Relaxed point defects in Mg2TaN3 (C2/m)

Each is one defect in a periodic cell, named by the atoms that it adds and removes. Nearby atoms may have rearranged, and its site needn't be the most stable one. Unless it was free, the lattice is the bulk crystal's, which may come from another functional.

One N vacancy (Mg32N47Ta16), relaxed in r2SCAN:
95
Lattice="10.6999 0 0.0007 7.1011 0 10.0801 -10.6517 -9.2508 -15.1202" pbc="T T T"
N -1.636 -9.234 -13.807
Ta -6.19 -7.738 -12.612
Ta -0.955 -7.718 -12.522
N -0.029 -9.246 -11.421
N -7.958 -7.652 -11.448
N -2.596 -7.655 -11.413
Mg -4.429 -7.75 -10.078
Mg 0.93 -7.748 -10.099
N -0.906 -7.65 -8.744
N 4.45 -7.652 -8.742
N -3.58 -6.241 -8.74
N 1.77 -6.239 -8.743
Ta -2.634 -7.712 -7.559
Ta 2.704 -7.71 -7.554
Ta -5.313 -6.192 -7.564
Ta 0.034 -6.168 -7.588
Mg -2.647 -4.638 -7.563
Mg 2.705 -4.633 -7.568
N 0.965 -7.654 -6.395
N -4.384 -7.649 -6.38
N -1.714 -6.249 -6.386
N 3.635 -6.242 -6.393
N 0.839 -4.632 -6.365
N 6.19 -4.631 -6.361
Mg -0.808 -7.755 -5.089
Mg 1.8 -6.144 -5.063
Mg 4.48 -4.633 -5.05
Mg -3.554 -3.131 -5.052
Mg 1.805 -3.129 -5.053
Mg 4.489 -7.744 -5.041
Mg 7.147 -6.134 -5.028
Mg -0.881 -4.644 -5.047
N 2.639 -7.65 -3.7
N -0.063 -6.253 -3.702
N 5.325 -6.248 -3.696
N -2.585 -4.643 -3.728
N 2.76 -4.641 -3.74
N -0.029 -3.029 -3.699
N 5.315 -3.023 -3.698
Ta 3.538 -6.135 -2.55
Ta 8.896 -3.042 -2.554
Ta -1.705 -6.103 -2.454
Mg 0.907 -4.621 -2.53
Mg 6.258 -4.646 -2.531
Ta 3.585 -3.071 -2.514
Ta 0.901 -1.562 -2.543
N 7.192 -6.26 -1.381
N 1.834 -6.238 -1.357
N 1.834 -3.024 -1.356
N 7.189 -3.025 -1.357
N -0.848 -1.618 -1.357
N 4.511 -1.615 -1.352
N 4.385 -4.632 -1.324
N 9.744 -4.642 -1.304
Mg 0.021 -6.149 0.015
Mg 5.336 -6.127 0.011
Mg 2.677 -4.629 -0.006
Mg 8.022 -4.616 0.003
Mg 0.004 -3.122 -0.009
Mg 5.358 -3.128 -0.003
Mg 2.664 -1.506 -0.002
Mg 8.021 -1.515 -0.01
Mg -0.026 -0.052 -0.044
Mg 5.362 -0.012 -0.002
N 0.968 -4.63 1.31
N 6.315 -4.634 1.306
N 3.52 -3.025 1.337
N 8.872 -3.018 1.334
N 6.198 -1.612 1.336
N 11.543 -1.607 1.336
N 3.638 -0.006 1.303
Ta 1.78 -3.102 2.511
Ta 7.131 -3.075 2.526
Ta 4.444 -1.57 2.511
Ta 9.816 -1.567 2.504
Mg 1.78 -0.016 2.522
Mg 7.113 -0.017 2.51
N 5.385 -3.025 3.684
N 10.736 -3.022 3.687
N 2.712 -1.616 3.686
N 8.06 -1.611 3.686
N 5.262 -0.003 3.718
Mg 6.234 -1.511 5.025
Mg 11.585 -1.517 5.028
Mg 3.552 -0.011 5.032
Mg 8.908 -0.03 5.053
N 7.192 -0.012 6.349
N 12.545 -0.012 6.347
N 9.748 -1.613 6.375
N 15.099 -1.619 6.371
Mg 5.33 0 7.55
Mg 10.679 -0.001 7.545
Ta 13.331 -1.544 7.554
N 8.815 -0.006 8.762
N 14.167 -0.008 8.756
